Relaxed crystal structures

MgCoS2 (P63/mmc), relaxed in r2SCAN+rVV10:
{"group": "P6_3/mmc", "cell": {"a": 3.537, "c": 12.178}, "sites": [["Mg", "2b", 0, 0, 0.25], ["Co", "2a", 0, 0, 0], ["S", "4f", "1/3", "2/3", 0.115]]}

MgCoS2 (Pna21), relaxed in r2SCAN+rVV10:
{"group": "Pna2_1", "cell": {"a": 6.673, "b": 7.744, "c": 6.288}, "sites": [["Mg", "4a", 0.0888, 0.6233, 0], ["Co", "4a", 0.0801, 0.1265, 0.0024], ["S", "4a", 0.0693, 0.1141, 0.3656], ["S", "4a", 0.0942, 0.6359, 0.3902]]}

MgCoS2 (I-42d), relaxed in r2SCAN+rVV10:
{"group": "I-42d", "cell": {"a": 5.473, "c": 10.813}, "sites": [["Mg", "4a", 0, 0, 0], ["Co", "4b", 0, 0, 0.5], ["S", "8d", 0.2747, 0.25, 0.125]]}

MgCoS2 (Cm), relaxed in r2SCAN+rVV10:
{"group": "Cm", "cell": {"a": 6.339, "b": 3.682, "c": 120.046, "beta": 90.1}, "sites": [["Mg", "2a", 0, 0, 0], ["Mg", "2a", 0.0013, 0, 0.0751], ["Mg", "2a", 0.0033, 0, 0.1499], ["Mg", "2a", 0.0054, 0, 0.2248], ["Mg", "2a", 0.0074, 0, 0.2997], ["Mg", "2a", 0.0095, 0, 0.3746], ["Mg", "2a", 0.0117, 0, 0.4495], ["Mg", "2a", 0.3339, 0, 0.0501], ["Mg", "2a", 0.336, 0, 0.125], ["Mg", "2a", 0.338, 0, 0.1999], ["Mg", "2a", 0.3401, 0, 0.2747], ["Mg", "2a", 0.3421, 0, 0.3496], ["Mg", "2a", 0.3443, 0, 0.4245], ["Mg", "2a", 0.6665, 0, 0.0251], ["Mg", "2a", 0.6686, 0, 0.1], ["Mg", "2a", 0.6707, 0, 0.1749], ["Mg", "2a", 0.6727, 0, 0.2498], ["Mg", "2a", 0.6748, 0, 0.3247], ["Mg", "2a", 0.6769, 0, 0.3995], ["Mg", "2a", 0.6795, 0, 0.4744], ["Co", "2a", 0.0069, 0, 0.6951], ["Co", "2a", 0.0072, 0, 0.7703], ["Co", "2a", 0.0212, 0, 0.5449], ["Co", "2a", 0.0212, 0, 0.6201], ["Co", "2a", 0.317, 0, 0.9455], ["Co", "2a", 0.3309, 0, 0.7953], ["Co", "2a", 0.3313, 0, 0.8705], ["Co", "2a", 0.3448, 0, 0.645], ["Co", "2a", 0.3452, 0, 0.7202], ["Co", "2a", 0.3495, 0, 0.4953], ["Co", "2a", 0.3594, 0, 0.57], ["Co", "2a", 0.6549, 0, 0.8955], ["Co", "2a", 0.6583, 0, 0.9705], ["Co", "2a", 0.6689, 0, 0.7452], ["Co", "2a", 0.6692, 0, 0.8204], ["Co", "2a", 0.6829, 0, 0.5949], ["Co", "2a", 0.6832, 0, 0.6701], ["Co", "2a", 0.6954, 0, 0.52], ["Co", "2a", 0.9929, 0, 0.8454], ["Co", "2a", 0.9934, 0, 0.9206], ["S", "2a", 0.0001, 0, 0.0379], ["S", "2a", 0.0001, 0, 0.7891], ["S", "2a", 0.0022, 0, 0.1127], ["S", "2a", 0.0042, 0, 0.1876], ["S", "2a", 0.0063, 0, 0.2625], ["S", "2a", 0.0083, 0, 0.3374], ["S", "2a", 0.0105, 0, 0.4122], ["S", "2a", 0.0133, 0, 0.7139], ["S", "2a", 0.0138, 0, 0.4875], ["S", "2a", 0.0141, 0, 0.6388], ["S", "2a", 0.0274, 0, 0.5636], ["S", "2a", 0.3243, 0, 0.8892], ["S", "2a", 0.326, 0, 0.9641], ["S", "2a", 0.3327, 0, 0.0129], ["S", "2a", 0.3348, 0, 0.0878], ["S", "2a", 0.3369, 0, 0.1626], ["S", "2a", 0.3373, 0, 0.8141], ["S", "2a", 0.3381, 0, 0.739], ["S", "2a", 0.3389, 0, 0.2375], ["S", "2a", 0.341, 0, 0.3124], ["S", "2a", 0.3431, 0, 0.3873], ["S", "2a", 0.3454, 0, 0.4622], ["S", "2a", 0.3512, 0, 0.6638], ["S", "2a", 0.3522, 0, 0.5887], ["S", "2a", 0.364, 0, 0.5138], ["S", "2a", 0.6614, 0, 0.9142], ["S", "2a", 0.6622, 0, 0.8392], ["S", "2a", 0.6674, 0, 0.0628], ["S", "2a", 0.6678, 0, 0.9886], ["S", "2a", 0.6695, 0, 0.1377], ["S", "2a", 0.6716, 0, 0.2126], ["S", "2a", 0.6736, 0, 0.2874], ["S", "2a", 0.6753, 0, 0.764], ["S", "2a", 0.6757, 0, 0.3623], ["S", "2a", 0.6761, 0, 0.6889], ["S", "2a", 0.6779, 0, 0.4372], ["S", "2a", 0.6893, 0, 0.6137], ["S", "2a", 0.6902, 0, 0.5387], ["S", "2a", 0.9868, 0, 0.9392], ["S", "2a", 0.9993, 0, 0.8642]]}

MgCoS2 (Pmn21), relaxed in r2SCAN+rVV10:
{"group": "Pmn2_1", "cell": {"a": 3.664, "b": 73.503, "c": 5.205}, "sites": [["Mg", "2a", 0, 0.9875, 0.623], ["Mg", "2a", 0, 0.0374, 0.623], ["Mg", "2a", 0, 0.9376, 0.623], ["Mg", "2a", 0, 0.0873, 0.623], ["Mg", "2a", 0, 0.8877, 0.6231], ["Mg", "2a", 0, 0.1371, 0.6231], ["Mg", "2a", 0, 0.8376, 0.6231], ["Mg", "2a", 0, 0.1867, 0.6231], ["Mg", "2a", 0, 0.7872, 0.6203], ["Mg", "2a", 0, 0.2356, 0.61], ["S", "2a", 0, 0.9875, 0.123], ["S", "2a", 0, 0.0374, 0.123], ["S", "2a", 0, 0.9376, 0.123], ["S", "2a", 0, 0.0874, 0.123], ["S", "2a", 0, 0.8878, 0.1231], ["S", "2a", 0, 0.1373, 0.1231], ["S", "2a", 0, 0.8379, 0.1231], ["S", "2a", 0, 0.1873, 0.1231], ["S", "2a", 0, 0.7882, 0.1233], ["S", "2a", 0, 0.2365, 0.1314], ["Co", "2a", 0, 0.2647, -0.0461], ["Co", "2a", 0, 0.7115, -0.0471], ["Co", "2a", 0, 0.3137, -0.0472], ["Co", "2a", 0, 0.6616, -0.0463], ["Co", "2a", 0, 0.3633, -0.0468], ["Co", "2a", 0, 0.6119, -0.0466], ["Co", "2a", 0, 0.413, -0.0466], ["Co", "2a", 0, 0.5621, -0.0465], ["Co", "2a", 0, 0.4627, -0.0465], ["Co", "2a", 0, 0.5124, -0.0465], ["S", "2a", 0, 0.7371, 0.1901], ["S", "2a", 0, 0.2891, 0.206], ["S", "2a", 0, 0.6865, 0.2037], ["S", "2a", 0, 0.3385, 0.2039], ["S", "2a", 0, 0.6367, 0.2037], ["S", "2a", 0, 0.3882, 0.2039], ["S", "2a", 0, 0.587, 0.2039], ["S", "2a", 0, 0.4379, 0.2039], ["S", "2a", 0, 0.5373, 0.204], ["S", "2a", 0, 0.4876, 0.204]]}

MgCoS2 (P21/c), relaxed in r2SCAN+rVV10:
{"group": "P2_1/c", "cell": {"a": 3.823, "b": 13.789, "c": 6.774, "beta": 112.88}, "sites": [["Mg", "4e", 0.1018, 0.1836, 0.0587], ["Co", "4e", 0.3561, 0.0455, 0.6466], ["S", "4e", 0.0987, 0.0426, 0.2817], ["S", "4e", 0.4344, 0.1904, 0.8186]]}

MgZnS2 (P21/c), relaxed in r2SCAN+rVV10:
{"group": "P2_1/n", "cell": {"a": 3.856, "b": 14.009, "c": 6.425, "beta": 78.82}, "sites": [["Mg", "4e", 0.0289, 0.1848, 0.0705], ["Zn", "4e", 0.6971, 0.0479, 0.6673], ["S", "4e", 0.8218, 0.0452, 0.286], ["S", "4e", 0.6031, 0.193, 0.8328]]}

MgCoS2 (P21/m), relaxed in r2SCAN+rVV10:
{"group": "P2_1/m", "cell": {"a": 3.613, "b": 10.86, "c": 30.242, "beta": 90.27}, "sites": [["Mg", "2e", 0.2416, 0.25, 0.2866], ["Mg", "2e", 0.2483, 0.25, 0.4572], ["Mg", "2e", 0.2551, 0.25, 0.6311], ["Mg", "4f", 0.2417, 0.5835, 0.287], ["Mg", "4f", 0.2483, 0.5834, 0.4573], ["Mg", "4f", 0.2551, 0.5833, 0.6312], ["Co", "2e", 0.7368, 0.25, 0.1527], ["Co", "2e", 0.7688, 0.25, 0.8476], ["Co", "2e", 0.8602, 0.25, 0.9841], ["Co", "4f", 0.2343, 0.0844, 0.1527], ["Co", "4f", 0.2672, 0.0843, 0.8479], ["Co", "4f", 0.3003, 0.5687, 0.9622], ["S", "2e", 0.2423, 0.25, 0.1946], ["S", "2e", 0.2449, 0.25, 0.3707], ["S", "2e", 0.2517, 0.25, 0.5435], ["S", "2e", 0.2583, 0.25, 0.7179], ["S", "2e", 0.2652, 0.25, 0.8894], ["S", "2e", 0.371, 0.25, 0.0271], ["S", "4f", 0.1916, 0.5575, 0.0364], ["S", "4f", 0.2348, 0.5832, 0.1935], ["S", "4f", 0.245, 0.5834, 0.3709], ["S", "4f", 0.2517, 0.5833, 0.5436], ["S", "4f", 0.2587, 0.5829, 0.7179], ["S", "4f", 0.2697, 0.5841, 0.8899]]}
